Relaxed structures: amorphous SiO2/HfO2 with an oxide layer of 75% Pa and 25% Ta

Each slab has the added oxide between SiO2 below and HfO2 above. Learned potentials melted, quenched and relaxed it. DFT then relaxed only its middle, for up to 12 steps.

A slab (Hf24O116Pa6Si24Ta2), relaxed in r2SCAN:
172
Lattice="10.5 0 0 0 10.5 0 0 0 30" pbc="T T F"
O 0.493 5.216 5.344
O 2.573 7.153 5.531
O 10.473 7.84 5.786
O 10.097 2.412 5.947
Si 1.056 6.641 5.969
O 5.292 7.533 6.051
O 3.752 9.564 6.084
O 7.954 8.522 6.197
Si 0.107 3.94 6.336
O 7.368 5.939 6.411
Si 3.743 7.962 6.384
O 5.491 1.182 6.55
Si 6.806 7.455 6.667
Si 9.496 8.738 6.739
O 10.063 10.273 6.674
O 2.925 1.389 6.822
Si 4.159 0.345 6.976
O 1.523 3.655 7.04
O 8.011 1.134 7.084
Si 9.605 1.288 7.055
O 6.892 3.44 7.204
O 9.396 4.462 7.273
Si 7.82 4.749 7.437
Si 6.64 1.864 7.481
O 1.114 6.364 7.561
Si 2.595 2.684 7.713
O 3.295 7.754 7.948
O 3.906 3.559 8.032
O 6.683 7.696 8.279
O 9.544 8.254 8.3
O 10.08 1.79 8.549
O 5.128 5.672 8.5
O 4.412 10.347 8.512
Si 2.109 6.927 8.693
O 6.284 1.548 9.046
O 7.615 5.301 8.955
O 2.072 2.208 9.149
Si 4.027 4.717 9.153
Si 6.416 6.373 9.163
O 2.747 5.624 9.479
O 8.348 10.382 9.627
Si 9.376 9.11 9.651
Si 0.58 2.319 9.762
O 1.311 7.565 9.92
O 0.281 9.845 9.959
Si 6.915 0.444 10.089
Si 4.451 9.845 10.051
O 6.039 9.591 10.229
O 0.319 3.792 10.445
O 3.636 8.535 10.422
O 4.478 3.911 10.456
O 6.107 6.613 10.736
O 8.966 8.116 10.884
O 4.174 0.587 11.114
O 0.643 1.512 11.177
Si 0.569 10.448 11.436
O 6.747 1.118 11.598
Pa 2.288 7.562 11.812
Si 0.929 4.185 11.929
Si 3.984 3.92 11.986
O 1.219 5.762 12.006
O 1.786 9.67 12.122
Si 5.196 1.189 12.228
O 2.421 3.544 12.161
Si 5.555 6.592 12.27
O 9.702 10.184 12.329
O 4.3 5.481 12.415
Si 9.283 8.578 12.407
O 4.836 2.715 12.654
O 4.847 7.975 12.719
O 0.032 7.808 13.081
O 10.423 3.748 13.154
O 6.73 6.214 13.287
O 7.978 8.646 13.347
O 5.302 0.296 13.576
O 8.294 2.244 13.783
O 2.666 7.715 14.012
Si 9.279 3.485 14.254
Pa 7.683 0.296 14.408
Hf 4.344 9.008 14.454
O 8.464 4.854 14.765
O 2.368 10.047 14.918
Pa 7.388 7.114 15.108
O 6.419 9.254 15.132
O 9.532 10.083 15.132
Pa 0.927 8.262 15.153
O 5.233 7.091 15.53
O 9.454 7.572 15.732
O 9.618 3.046 15.794
O 3.963 1.611 16.137
O 4.237 4.503 16.395
O 4.248 9.448 16.431
Ta 2.664 0.38 16.65
O 7.621 0.365 16.639
O 6.808 2.891 16.696
Ta 8.195 4.06 16.668
O 7.045 5.677 16.742
O 1.521 6.973 16.652
O 0.9 9.549 17.031
Hf 9.239 9.608 17.109
O 1.446 1.638 17.326
O 7.584 8.345 17.267
Hf 4.861 2.923 17.38
Hf 4.979 6.01 17.355
Pa 5.996 9.71 17.719
O 0.849 4.461 17.755
O 8.903 4.422 18.335
O 9.794 0.539 18.521
O 5.34 1.034 18.541
O 5.202 7.891 18.517
O 3.03 10.216 18.494
O 9.961 8.19 18.634
O 5.429 4.494 18.694
Pa 1.097 6.221 18.686
O 3.344 6.171 18.674
O 3.304 2.812 18.789
Hf 1.186 2.847 18.983
Hf 0.999 9.853 19.181
O 7.623 9.757 19.727
O 1.937 8.102 19.772
Hf 3.814 1.023 20.076
O 1.765 1.099 20.077
O 1.888 4.525 20.053
Hf 3.913 4.464 20.133
O 7.605 6.271 20.134
Hf 3.923 7.886 20.083
Hf 8.724 1.012 20.227
O 7.56 2.624 20.189
Hf 8.676 7.91 20.222
Hf 8.428 4.418 20.28
O 10.109 2.734 20.472
O 10.129 6.239 20.558
O 4.675 9.719 20.627
O 4.748 2.706 20.786
O 4.749 6.225 20.79
O 10.159 9.743 20.761
O 3.66 0.971 22.33
O 8.911 0.968 22.326
O 3.661 4.475 22.332
O 8.912 4.469 22.322
O 3.66 7.971 22.333
O 8.909 7.968 22.323
O 0.94 0.967 22.53
O 6.19 0.967 22.517
O 0.942 4.466 22.526
O 6.191 4.467 22.518
O 0.941 7.969 22.528
O 6.187 7.965 22.524
Hf 5.075 2.717 22.808
Hf 10.328 2.717 22.812
Hf 5.073 6.215 22.816
Hf 10.328 6.217 22.808
Hf 5.075 9.717 22.81
Hf 10.327 9.716 22.811
Hf 2.415 0.967 23.918
Hf 7.661 0.965 23.908
Hf 2.413 4.467 23.919
Hf 7.663 4.465 23.907
Hf 2.413 7.967 23.92
Hf 7.664 7.964 23.909
O 1.268 2.717 24.343
O 3.711 2.72 24.284
O 6.517 2.715 24.331
O 8.959 2.72 24.282
O 1.267 6.218 24.339
O 3.71 6.218 24.294
O 6.518 6.213 24.337
O 8.959 6.215 24.279
O 1.269 9.718 24.343
O 3.712 9.72 24.289
O 6.519 9.718 24.332
O 8.96 9.713 24.282

A slab (Hf24O116Pa6Si24Ta2), relaxed in r2SCAN:
172
Lattice="10.5 0 0 0 10.5 0 0 0 30" pbc="T T F"
O 1.396 0.926 5.344
O 4.021 1.155 5.386
O 2.792 8.955 5.391
O 6.609 2.054 5.54
O 0.823 3.657 5.65
Si 2.76 0.124 5.804
O 9.337 1.757 5.792
O 4.261 6.503 5.841
O 4.731 3.863 5.914
Si 0.438 2.083 6.034
Si 5.057 2.26 6.072
O 1.676 6.366 6.239
Si 2.963 7.455 6.222
Si 7.914 2.068 6.545
O 9.622 5.495 6.451
Si 0.707 5.04 6.588
Si 5.08 5.308 6.639
O 6.716 5.609 6.652
O 8.079 3.522 7.249
Si 8.201 5.135 7.221
O 2.84 0.066 7.424
O 0.707 1.94 7.616
O 7.493 1.018 7.735
O 5.08 1.998 7.685
O 3.342 8.028 7.699
O 5.368 9.921 7.998
O 1.086 4.467 8.1
O 4.499 5.243 8.169
Si 3.788 9.513 8.192
Si 6.01 0.874 8.414
O 8.447 5.785 8.678
Si 0.792 3.009 8.819
O 8.62 8.342 9.45
O 0.238 6.935 9.508
O 9.887 2.998 9.65
Si 4.145 5.621 9.72
O 2.631 6.134 9.655
Si 9.139 6.821 9.674
O 3.544 9.7 9.731
O 1.922 2.422 9.85
O 9.551 0.361 9.969
O 5.863 1.376 9.967
O 5.028 6.887 10.278
Si 1.484 6.818 10.513
Si 8.697 9.577 10.476
Si 9.551 1.82 10.726
O 7.194 10.017 10.814
O 4.202 4.474 10.892
O 8.828 6.24 11.137
O 1.939 8.237 11.149
Si 3.044 9.4 11.193
Si 6.729 0.995 11.296
Si 1.887 1.79 11.368
O 8.056 1.988 11.352
O 2.379 0.264 11.703
O 0.301 1.838 11.786
O 1.109 5.904 11.778
Si 5.217 7.452 11.797
O 9.322 9.138 11.89
O 6.81 7.596 12.036
O 4.405 8.909 12.012
O 2.924 2.628 12.243
Si 3.842 3.955 12.418
Si 7.977 6.547 12.453
O 6.048 0.935 12.758
O 4.605 6.46 12.889
O 7.474 5.188 13.118
O 5.154 3.628 13.305
Si 1.523 5.775 13.328
O 2.829 4.819 13.402
Si 9.219 8.965 13.482
O 8.948 7.309 13.561
O 8.912 2.252 13.96
O 0.048 9.678 14.032
O 0.223 5.18 14.062
O 1.939 7.149 14.094
Pa 7.078 3.483 14.342
O 8.065 9.655 14.427
O 5.844 8.073 14.507
Pa 5.358 10.054 14.514
O 3.527 8.992 14.926
Pa 4.262 6.673 15.06
Hf 1.438 8.807 15.322
Pa 9.623 1.196 15.549
O 8.555 4.363 15.491
Ta 9.7 5.904 15.5
O 7.2 1.824 15.794
O 10.008 7.866 15.797
O 1.391 0.329 15.865
O 4.552 0.935 15.899
O 5.893 4.863 16.009
O 3.036 5.548 16.123
O 7.871 6.652 16.131
Hf 8.123 8.686 16.419
O 6.335 9.72 16.478
O 0.311 5.464 16.825
O 2.2 2.841 16.943
O 5.189 7.218 17.038
O 9.103 10.276 16.982
O 1.898 8.159 17.07
O 9.794 2.401 17.164
Pa 2.751 0.967 17.431
Hf 6.234 1.112 17.448
Ta 6.693 5.836 17.451
Hf 2.071 4.68 17.687
O 7.951 4.751 18.275
O 7.533 7.838 18.272
O 3.785 9.675 18.265
O 4.616 1.874 18.367
O 1.164 10.324 18.602
Hf 5.412 8.482 18.697
O 7.446 2.059 18.768
O 3.755 4.392 18.805
O 0.565 3.967 18.943
O 6.573 10.215 18.886
Hf 9.142 3.192 18.953
Hf 2.19 8.434 19.023
O 1.842 6.349 19.206
O 5.962 6.294 19.315
O 3.9 7.655 19.785
O 2.452 1.707 20.035
O 9.743 6.897 20.137
O 9.523 1.489 20.169
Hf 4.346 2.526 20.292
Hf 4.026 5.659 20.294
Hf 0.882 0.597 20.407
Hf 7.58 0.626 20.367
Hf 0.525 5.306 20.438
Pa 7.859 7.381 20.496
O 6.174 8.573 20.722
O 9.317 4.234 20.823
O 8.839 9.381 20.836
O 5.82 1.437 20.867
O 5.355 4.193 20.891
O 1.879 9.364 20.859
O 2.36 4.485 20.989
O 0.492 0.298 22.522
O 4.002 0.298 22.524
O 7.492 0.299 22.525
O 0.496 5.55 22.521
O 4 5.547 22.523
O 7.494 5.549 22.523
O 0.496 3.018 22.711
O 3.998 3.017 22.713
O 7.5 3.019 22.715
O 0.492 8.27 22.725
O 3.996 8.269 22.722
O 7.49 8.268 22.724
Hf 2.248 4.132 23
Hf 5.748 4.135 23
Hf 9.248 4.133 23.001
Hf 2.244 9.38 23.006
Hf 5.744 9.385 23.011
Hf 9.241 9.382 23.008
Hf 0.494 1.546 24.105
Hf 3.996 1.546 24.107
Hf 7.496 1.547 24.108
Hf 0.493 6.792 24.111
Hf 3.994 6.793 24.111
Hf 7.491 6.793 24.112
O 2.244 0.246 24.478
O 9.241 0.247 24.481
O 5.745 0.25 24.487
O 2.245 2.688 24.524
O 5.747 2.693 24.526
O 9.249 2.691 24.53
O 2.244 5.493 24.477
O 5.745 5.495 24.482
O 9.245 5.495 24.48
O 2.244 7.936 24.534
O 5.741 7.94 24.54
O 9.24 7.937 24.535

A slab (Hf24O116Pa6Si24Ta2), relaxed in r2SCAN:
172
Lattice="10.5 0 0 0 10.5 0 0 0 30" pbc="T T F"
O 1.267 0.123 5.353
O 6.557 0.323 5.547
O 2.345 2.781 5.525
O 0.49 7.967 5.457
O 9.202 10.196 5.594
O 3.813 0.568 5.665
O 9.549 5.747 5.846
Si 0.176 9.542 5.925
Si 2.338 1.19 5.982
O 1.743 5.409 6.01
O 5.148 8.707 5.954
O 7.135 4.186 6.171
O 4.388 4.452 6.238
Si 0.481 6.482 6.243
Si 5.132 10.328 6.21
O 7.004 6.656 6.266
Si 2.765 4.144 6.38
Si 8.097 5.47 6.546
Si 7.849 10.387 6.478
Si 6.256 7.944 6.885
Si 5.749 4.013 7.061
O 7.51 8.94 7.149
O 0.181 9.492 7.539
O 1.971 1.234 7.566
O 5.652 2.505 7.615
O 7.8 0.941 7.74
O 5.297 0.058 7.836
O 0.517 6.892 7.817
O 2.685 3.723 7.95
O 8.501 5.274 8.122
O 5.387 7.601 8.216
Si 6.307 1.23 8.387
O 5.978 4.854 8.452
Si 0.326 8.301 8.607
Si 2.272 2.344 8.695
Si 7.382 4.958 9.256
O 1.707 8.555 9.4
O 9.475 8.287 9.521
O 3.52 1.763 9.592
O 1.224 2.931 9.832
Si 5.827 7.33 9.783
O 6.61 1.449 9.959
O 7.913 3.698 10.076
O 6.923 6.166 10.191
O 6.809 8.556 10.233
O 4.424 6.967 10.515
Si 8.371 8.383 10.747
Si 7.751 2.27 10.805
O 9.239 1.586 10.854
Si 1.92 9.065 10.912
Si 3.467 1.238 11.123
O 2.531 5.01 11.091
O 3.082 10.167 11.11
O 0.585 9.944 11.206
Si 1.664 3.615 11.275
Si 3.288 6.424 11.54
O 8.54 9.779 11.575
Si 9.777 0.28 11.662
O 2.246 7.692 11.745
O 8.758 7.243 11.816
O 2.477 2.314 11.929
O 4.75 1.34 12.086
O 7.231 2.514 12.317
O 0.438 3.963 12.28
O 4.03 6.083 12.933
O 10.214 0.711 13.173
O 6.498 7.849 13.504
O 7.228 4.933 13.558
Si 7.51 3.375 13.675
Si 10.391 4.125 13.811
Pa 8.084 6.993 13.85
Pa 4.366 1.705 14.128
O 9.083 3.191 14.056
O 3.822 3.742 14.148
O 10.108 5.671 14.284
O 4.224 10.027 14.332
Si 3.875 5.347 14.352
O 9.046 9.046 14.572
Ta 10.405 10.181 14.733
O 6.54 2.604 14.8
O 1 3.62 14.879
O 1.487 9.185 14.862
O 2.459 1.294 15.11
O 2.582 6.05 15.058
O 5.095 5.585 15.395
Pa 3.283 9.599 16.045
O 10.321 0.934 16.14
O 7.454 6.991 16.114
O 4.815 1.172 16.256
Pa 0.916 6.133 16.314
O 10.112 7.427 16.511
Pa 1.261 2.423 16.629
Hf 6.38 2.255 16.875
Ta 6.037 6.221 16.876
O 7.728 0.918 17.084
O 2.587 3.985 17.067
O 6.924 4.302 17.125
O 10.175 4.294 17.067
O 4.883 7.773 17.115
O 2.276 8.138 17.275
O 2.325 0.428 17.54
O 4.693 2.527 18.637
Pa 8.716 4.294 18.589
O 4.696 5.738 18.583
O 9.892 2.281 18.653
O 7.233 6.298 18.708
O 2.096 5.947 18.759
O 9.845 6.21 18.828
Hf 3.556 7.55 18.756
O 9.842 9.493 18.785
Hf 8.522 0.648 18.933
O 7.322 2.506 18.876
O 7.239 9.407 18.889
O 4.209 9.565 18.911
O 2.053 2.522 19.017
Hf 3.295 4.224 19.051
Hf 3.439 0.912 19.164
Hf 8.631 7.853 19.206
Hf 5.997 5.936 20.347
Hf 0.762 6.064 20.323
Hf 5.872 9.489 20.335
Hf 0.578 2.442 20.375
Hf 5.999 2.553 20.382
O 10.118 4.245 20.354
O 4.879 7.645 20.403
Hf 0.629 9.501 20.398
O 2.095 7.893 20.515
O 10.047 0.726 20.648
O 4.888 0.828 20.626
O 4.812 4.231 20.579
O 2.116 0.593 20.701
O 7.383 0.748 20.736
O 7.397 4.335 20.697
O 10.039 7.803 20.727
O 2.126 4.364 20.791
O 7.386 7.73 20.832
O 0.998 2.518 22.439
O 6.244 2.524 22.444
O 0.99 6.022 22.443
O 6.242 6.018 22.429
O 0.991 9.512 22.445
O 6.245 9.513 22.438
O 3.522 2.516 22.638
O 8.771 2.52 22.632
O 3.516 6.018 22.631
O 8.769 6.02 22.642
O 3.519 9.516 22.632
O 8.77 9.521 22.645
Hf 2.407 0.766 22.924
Hf 7.658 0.77 22.928
Hf 2.406 4.267 22.922
Hf 7.655 4.271 22.923
Hf 2.401 7.767 22.926
Hf 7.657 7.769 22.923
Hf 4.99 2.517 24.027
Hf 10.242 2.52 24.021
Hf 4.992 6.017 24.014
Hf 10.24 6.019 24.03
Hf 4.99 9.514 24.02
Hf 10.242 9.518 24.032
O 1.035 0.769 24.394
O 6.284 0.767 24.395
O 1.035 4.271 24.394
O 3.844 4.269 24.448
O 6.285 4.274 24.395
O 1.034 7.77 24.404
O 3.843 7.767 24.447
O 6.283 7.764 24.39
O 3.844 0.765 24.451
O 9.095 0.776 24.456
O 9.093 4.268 24.451
O 9.092 7.77 24.456

A slab (Hf24O116Pa6Si24Ta2), relaxed in r2SCAN:
172
Lattice="10.5 0 0 0 10.5 0 0 0 30" pbc="T T F"
O 7.506 3.908 5.235
O 5.923 6.235 5.425
O 10.264 2.8 5.512
Si 8.931 3.667 6.021
Si 6.281 4.722 5.996
O 1.143 0.468 6.142
O 2.437 2.69 6.149
O 4.933 3.802 6.068
O 3.517 6.931 6.053
O 5.306 8.948 6.066
O 9.44 5.187 6.331
Si 5.055 7.336 6.29
O 4.754 1.205 6.36
Si 0.943 2.064 6.428
O 1.452 8.335 6.548
Si 3.985 2.627 6.697
O 1.377 5.684 6.873
Si 4.836 10.209 7.025
Si 2.263 7.018 7.056
Si 1.723 9.815 7.127
O 8.547 2.899 7.404
O 6.855 5.044 7.485
O 3.308 9.922 7.452
Si 10.419 5.594 7.552
O 5.298 7.05 7.877
O 0.447 2.175 7.997
O 3.798 2.827 8.301
O 10.167 6.987 8.329
O 5.816 10.239 8.331
Si 6.586 6.3 8.47
O 7.691 7.498 8.534
O 1.031 9.946 8.549
Si 9.658 3 8.582
O 2.628 7.058 8.637
O 10.247 4.505 8.734
Si 9.049 7.447 9.403
Si 5.732 0.336 9.832
Si 3.7 2.633 9.874
O 6.599 5.578 9.93
O 9.642 8.817 10.007
Si 0.58 9.589 10.034
O 4.405 1.213 10.145
O 6.976 1.345 10.071
O 9.408 2.461 10.052
Si 2.213 7.189 10.209
O 2.166 2.502 10.381
O 8.812 6.408 10.642
O 1.839 8.722 10.613
O 4.275 3.933 10.695
O 0.918 6.41 10.836
O 0.307 0.356 10.978
O 3.474 6.524 10.969
O 5.721 9.66 10.966
Si 7.562 5.244 11.287
Si 9.959 1.666 11.36
O 7.075 3.616 11.473
Si 7.205 2.011 11.557
Si 3.629 5.069 11.685
Si 1.933 2.854 11.954
O 2.183 4.444 12.13
O 8.604 1.423 12.172
O 0.403 2.559 12.316
O 8.96 4.884 12.338
Ta 10.239 6.219 12.347
O 6.829 6.229 12.399
O 6.173 1.184 12.519
Si 5.695 10.118 12.546
O 2.986 2.011 12.805
O 9.516 7.784 12.999
O 4.376 5.423 13.053
O 4.171 10.141 13.159
O 6.508 8.978 13.393
Si 3.567 0.972 13.9
Pa 5.675 6.843 13.942
O 0.65 5.849 14.017
O 4.8 1.676 14.646
Pa 8.695 8.9 14.812
O 2.368 0.684 14.933
O 6.22 4.926 14.908
O 10.226 10.337 14.855
O 7.629 0.266 15.119
O 7.446 7.14 15.29
O 3.414 4.201 15.599
Si 0.243 6.127 15.566
Hf 5.132 3.273 15.672
O 4.61 7.082 15.838
O 10.256 7.659 15.754
O 9.565 5.095 16.005
Pa 0.819 0.727 16.337
O 7.236 3.096 16.274
Pa 7.534 5.219 16.6
O 1.499 6.145 16.665
Hf 3.579 5.691 16.811
O 5.619 9.733 16.814
Pa 7.122 0.861 16.963
O 1.624 9.429 16.975
O 1.473 2.529 17.068
O 8.517 9.192 17.083
O 5.023 2.084 17.326
O 5.379 4.768 17.42
O 9.123 1.548 17.641
Hf 1.201 7.845 18.016
O 3.229 7.228 18.32
O 9.848 7.005 18.44
O 7.029 7.25 18.437
Pa 5.121 8.568 18.397
O 3.251 4.655 18.705
O 7.615 4.673 18.705
O 3.626 9.909 18.726
O 10.349 4.409 18.825
Hf 1.601 3.363 18.875
Ta 8.611 8.485 18.938
O 10.393 9.387 18.933
O 7.006 9.905 18.91
O 6.932 2.174 18.994
Hf 4.95 3.094 19.077
Hf 8.878 2.944 19.233
O 3.122 2.166 19.45
O 0.385 1.964 19.604
O 1.45 7.013 20.046
O 5.07 6.97 20.149
Hf 6.867 5.856 20.24
Hf 10.239 5.82 20.285
Hf 3.235 5.996 20.268
Hf 10.363 0.264 20.43
Hf 3.54 0.422 20.407
Hf 6.872 0.667 20.484
O 8.537 7.032 20.504
O 5.169 1.729 20.63
O 8.69 1.593 20.712
O 5.26 4.479 20.659
O 8.626 9.576 20.749
O 1.671 4.533 20.787
O 5.205 9.699 20.821
O 8.701 4.414 20.869
O 1.709 10.051 20.878
O 3.417 0.389 22.485
O 6.918 0.393 22.485
O 10.418 0.388 22.486
O 3.416 5.637 22.469
O 6.913 5.641 22.468
O 10.42 5.637 22.472
O 3.417 3.107 22.669
O 6.919 3.112 22.672
O 10.421 3.107 22.667
O 3.416 8.362 22.676
O 6.918 8.366 22.679
O 10.416 8.362 22.676
Hf 8.671 4.223 22.948
Hf 1.669 4.224 22.951
Hf 5.167 4.223 22.95
Hf 1.667 9.476 22.968
Hf 5.167 9.476 22.967
Hf 8.668 9.477 22.969
Hf 3.418 1.639 24.067
Hf 6.919 1.641 24.067
Hf 10.42 1.641 24.066
Hf 3.416 6.883 24.058
Hf 6.916 6.884 24.058
Hf 10.417 6.885 24.059
O 1.671 0.342 24.443
O 5.168 0.342 24.442
O 8.668 0.344 24.444
O 1.67 5.588 24.427
O 5.165 5.586 24.426
O 8.665 5.589 24.422
O 1.667 2.786 24.485
O 5.166 2.784 24.483
O 8.671 2.786 24.482
O 1.665 8.029 24.489
O 5.165 8.028 24.487
O 8.668 8.029 24.491

A slab (Hf24O116Pa6Si24Ta2), relaxed in r2SCAN:
172
Lattice="10.5 0 0 0 10.5 0 0 0 30" pbc="T T F"
O 0.204 5.249 5.479
O 2.096 7.242 5.612
O 9.776 2.42 5.734
O 10 7.893 5.834
O 7.37 8.236 5.817
O 7.091 1.838 5.879
O 4.869 7.239 5.948
O 8.949 10.359 5.943
Si 0.604 6.722 6.099
Si 10.411 3.842 6.316
Si 8.625 1.405 6.365
Si 8.78 8.806 6.416
O 4.255 3.054 6.484
Si 3.409 7.758 6.457
O 3.461 9.398 6.481
Si 6.324 7.329 6.67
Si 5.748 2.313 6.767
O 1.421 3.504 6.899
O 7.015 5.874 6.859
O 9.135 4.276 7.228
O 5.224 0.851 7.288
Si 2.862 2.906 7.405
Si 3.783 0.12 7.512
O 2.651 1.291 7.475
O 6.499 3.457 7.639
Si 7.624 4.631 7.683
O 0.657 6.54 7.717
O 3.221 7.095 7.935
O 8.755 1.414 8.009
O 6.136 8.044 8.133
O 8.639 8.682 8.064
Si 1.826 6.92 8.758
O 3.176 3.6 8.864
Si 7.291 8.768 9.023
O 3.758 9.966 8.973
O 7.843 4.937 9.246
O 7.026 10.352 9.271
Si 8.188 0.993 9.439
O 1.587 8.356 9.449
O 1.793 5.656 9.777
Si 2.599 9.497 10.005
O 9.438 0.267 10.149
Si 2.958 4.588 10.121
O 7.76 2.364 10.185
O 1.655 0.28 10.288
O 4.194 5.611 10.407
O 7.395 8.183 10.525
Si 7.67 3.951 10.55
Si 0.254 0.386 11.053
O 6.185 4.242 11.058
O 2.787 3.576 11.404
O 3.233 8.888 11.352
Si 5.239 5.409 11.622
O 0.142 1.776 11.9
O 8.603 4.253 11.866
Si 6.74 8.143 12.023
O 5.993 6.72 12.092
O 0.108 6.569 12.217
O 0.064 9.801 12.252
O 5.598 9.263 12.362
O 4.958 2.278 12.473
Si 3.757 3.375 12.702
Si 4.01 9.246 12.72
O 4.44 4.83 12.902
O 7.625 1.26 13.025
O 7.896 8.251 13.14
O 3.466 0.202 13.242
Si 6.278 2.097 13.43
Pa 10.069 7.84 13.398
Si 8.25 4.29 13.474
Pa 9.712 1.18 13.679
O 6.801 3.606 13.727
O 8.191 5.808 14.046
O 3.592 8.308 13.967
O 2.973 3.003 14.097
O 9.322 3.364 14.326
O 9.72 9.712 14.619
O 5.653 1.319 14.731
O 2.7 5.954 14.847
O 1.064 0.855 14.971
Pa 3.304 0.873 15.188
O 5.735 7.111 15.502
O 9.578 7.464 15.521
Ta 7.701 6.963 15.599
Ta 2.681 4.359 15.741
O 8.946 1.161 15.836
O 4.703 3.923 16.046
O 0.849 4.028 16.016
Pa 3.783 7.633 16.022
O 4.722 9.826 16.092
O 7.335 2.902 16.447
O 7.52 8.826 16.542
Pa 6.645 0.343 16.554
Hf 9.524 3.13 16.6
O 2.076 9.148 16.55
Pa 0 10.152 16.649
O 2.77 2.082 16.724
O 7.811 5.638 16.797
Si 5.851 3.306 16.982
O 3.006 5.448 17.282
O 0.22 1.735 17.448
O 5.366 1.77 17.378
O 3.984 7.773 18.221
O 9.069 10.168 18.274
O 8.988 3.833 18.4
O 6.07 4.116 18.419
O 6.355 10.213 18.592
Hf 2.042 1.871 18.701
O 9.053 7.114 18.672
O 1.059 10.371 18.678
O 1.039 3.714 18.814
O 6.503 7.106 18.758
Hf 7.778 5.44 18.922
O 1.414 7.109 18.906
Hf 7.774 8.707 19
Hf 2.49 8.924 19.121
O 3.479 0.388 19.163
Hf 2.337 5.211 19.151
O 3.441 3.248 19.34
Hf 5.149 0.043 20.215
Hf 10.086 3.52 20.235
Hf 5.137 3.731 20.231
Hf 5.098 7.193 20.184
Hf 10.14 0.147 20.253
O 9.078 1.798 20.346
O 3.937 5.555 20.291
Hf 10.351 7.103 20.261
O 9.108 5.332 20.469
O 9.11 8.876 20.522
O 1.136 1.779 20.608
O 5.904 1.883 20.636
O 3.902 8.807 20.558
O 6.445 5.339 20.666
O 1.153 8.877 20.727
O 6.442 8.862 20.694
O 1.096 5.378 20.776
O 5.203 0.111 22.361
O 10.454 0.113 22.36
O 5.203 3.612 22.363
O 10.454 3.611 22.358
O 5.204 7.111 22.359
O 10.453 7.117 22.359
O 2.482 0.116 22.555
O 7.732 0.109 22.56
O 2.482 3.615 22.557
O 7.73 3.608 22.557
O 2.481 7.117 22.552
O 7.731 7.113 22.558
Hf 1.368 1.865 22.843
Hf 6.616 1.859 22.846
Hf 1.367 5.366 22.84
Hf 6.617 5.36 22.845
Hf 1.365 8.866 22.841
Hf 6.617 8.861 22.846
Hf 3.951 0.113 23.946
Hf 9.205 0.111 23.948
Hf 3.953 3.614 23.948
Hf 9.204 3.61 23.944
Hf 3.951 7.114 23.943
Hf 9.204 7.113 23.946
O 5.248 1.861 24.32
O 10.499 1.864 24.316
O 0 5.365 24.313
O 5.25 5.365 24.319
O 5.242 8.861 24.314
O 10.495 8.866 24.316
O 2.806 1.865 24.372
O 8.057 1.862 24.373
O 2.807 5.366 24.367
O 8.059 5.36 24.368
O 2.801 8.865 24.371
O 8.053 8.862 24.379
